Relaxed crystal structures

KCoFe3O7 (P3), relaxed in r2SCAN+U:
{"group": "P3", "cell": {"a": 5.081, "c": 6.988}, "sites": [["K", "1b", "1/3", "2/3", 0.5], ["Fe", "1b", "1/3", "2/3", -0.003], ["Fe", "1c", "2/3", "1/3", -0.0052], ["Co", "1a", 0, 0, 0.2431], ["Fe", "1a", 0, 0, 0.7603], ["O", "1a", 0, 0, 0.4958], ["O", "3d", 0.3352, -0.0023, 0.1595], ["O", "3d", 0.0021, 0.6513, 0.8413]]}

RbCoFe3O7 (P3), relaxed in r2SCAN+U:
{"group": "P3", "cell": {"a": 5.094, "c": 7.057}, "sites": [["Rb", "1b", "1/3", "2/3", 0.5], ["Fe", "1b", "1/3", "2/3", -0.0023], ["Fe", "1c", "2/3", "1/3", -0.004], ["Co", "1a", 0, 0, 0.2437], ["Fe", "1a", 0, 0, 0.7605], ["O", "1a", 0, 0, 0.4959], ["O", "3d", 0.3338, -0.0014, 0.1583], ["O", "3d", 0.0014, 0.653, 0.8449]]}

BaCoFe3O7 (P1), relaxed in r2SCAN+U:
{"group": "P1", "cell": {"a": 5.114, "b": 5.123, "c": 6.938, "alpha": 90.44, "beta": 90.39, "gamma": 119.42}, "sites": [["Ba", "1a", 0, 0, 0], ["Co", "1a", 0.6695, 0.3358, 0.2676], ["Fe", "1a", 0.3311, 0.6642, 0.4964], ["Fe", "1a", 0.6632, 0.3328, 0.7308], ["Fe", "1a", 0.9962, 0.9999, 0.4974], ["O", "1a", 0.0112, 0.684, 0.3304], ["O", "1a", 0.0145, 0.3314, 0.6593], ["O", "1a", 0.3087, 0.3206, 0.3335], ["O", "1a", 0.31, 0.9817, 0.6623], ["O", "1a", 0.6591, 0.9802, 0.333], ["O", "1a", 0.6695, 0.6871, 0.6591], ["O", "1a", 0.6724, 0.3413, 0.9981]]}

KCoFe3O7 (P3), relaxed in PBE+U:
{"group": "P3", "cell": {"a": 5.13, "c": 7.062}, "sites": [["K", "1b", "1/3", "2/3", 0.5], ["Fe", "1b", "1/3", "2/3", -0.0023], ["Fe", "1c", "2/3", "1/3", -0.005], ["Co", "1a", 0, 0, 0.2438], ["Fe", "1a", 0, 0, 0.7603], ["O", "1a", 0, 0, 0.497], ["O", "3d", 0.3358, -0.0024, 0.1587], ["O", "3d", 0.0023, 0.6517, 0.8413]]}
